Relaxed point defects in Ti3N2 (C2/m)

Each is one defect in a periodic cell, named by the atoms that it adds and removes. Nearby atoms may have rearranged, and its site needn't be the most stable one. Unless it was free, the lattice is the bulk crystal's, which may come from another functional.

One N vacancy (N31Ti48), relaxed in r2SCAN:
79
Lattice="-1.2478 -9.0413 4.9083 -8.9222 -1.5069 5.2036 -6.4267 -7.5344 -4.613" pbc="T T T"
N -6.426 -7.532 -4.596
Ti -8.065 -7.581 -3.329
N -7.05 -9.039 -2.157
Ti -6.074 -10.546 -1.001
Ti -6.036 -7.58 -0.991
Ti -3.391 -3.011 -1.023
Ti -8.583 -12.063 -0.788
Ti -8.585 -9.031 -0.8
Ti -8.632 -6.027 -0.807
Ti -11.078 -10.547 -0.721
Ti -11.097 -7.538 -0.73
N -5.087 -9.041 0.136
N -5.098 -6.027 0.116
N -2.576 -4.519 0.166
N -2.585 -1.508 0.159
N -7.672 -13.564 0.315
N -7.674 -10.548 0.295
N -7.677 -7.532 0.276
N -12.771 -10.547 0.429
N -10.247 -6.029 0.447
N -10.262 -12.055 0.455
N -10.252 -9.043 0.455
Ti -4.271 -10.55 1.311
Ti -4.273 -7.529 1.305
Ti -4.274 -4.525 1.31
Ti -1.596 -3.012 1.3
Ti -6.717 -15.069 1.398
Ti -6.764 -12.065 1.391
Ti -6.766 -9.033 1.379
Ti -6.765 -6.028 1.355
Ti -9.313 -13.516 1.581
Ti -11.959 -12.051 1.616
Ti -9.275 -10.551 1.592
Ti -11.94 -9.043 1.615
Ti -9.272 -7.533 1.574
Ti -9.271 -4.522 1.577
Ti -14.442 -10.537 1.685
N -0.625 -4.525 2.457
N -8.299 -12.057 2.748
N -8.297 -9.037 2.747
N -8.293 -6.027 2.742
N -8.298 -3.014 2.749
Ti -2.157 -7.533 3.848
Ti -7.284 -13.515 3.92
Ti -7.326 -10.55 3.904
Ti -4.648 -9.037 3.894
Ti -7.319 -7.532 3.914
Ti -4.65 -6.033 3.898
Ti -7.318 -4.521 3.914
Ti -9.829 -12.066 4.109
Ti -9.834 -9.04 4.114
Ti -9.834 -6.028 4.11
Ti -9.826 -3.008 4.118
Ti -14.999 -15.071 4.22
Ti -12.331 -13.56 4.179
Ti -12.312 -10.553 4.178
Ti -12.329 -7.533 4.177
N -6.337 -12.054 5.045
N -6.346 -9.043 5.037
N -6.344 -6.029 5.041
N -3.825 -7.535 5.088
N -8.922 -13.564 5.186
N -8.925 -10.548 5.204
N -8.922 -7.534 5.204
N -8.92 -4.521 5.203
N -14.024 -16.574 5.347
N -14.019 -13.561 5.339
N -11.5 -12.056 5.365
N -11.5 -9.039 5.366
Ti -5.531 -10.551 6.226
Ti -5.515 -7.536 6.23
Ti -8.018 -12.06 6.289
Ti -8.01 -9.041 6.297
Ti -8.011 -6.029 6.293
Ti -13.174 -15.065 6.525
Ti -10.527 -10.547 6.493
Ti -10.526 -7.537 6.493
N -9.551 -9.042 7.665
Ti -8.574 -10.547 8.83
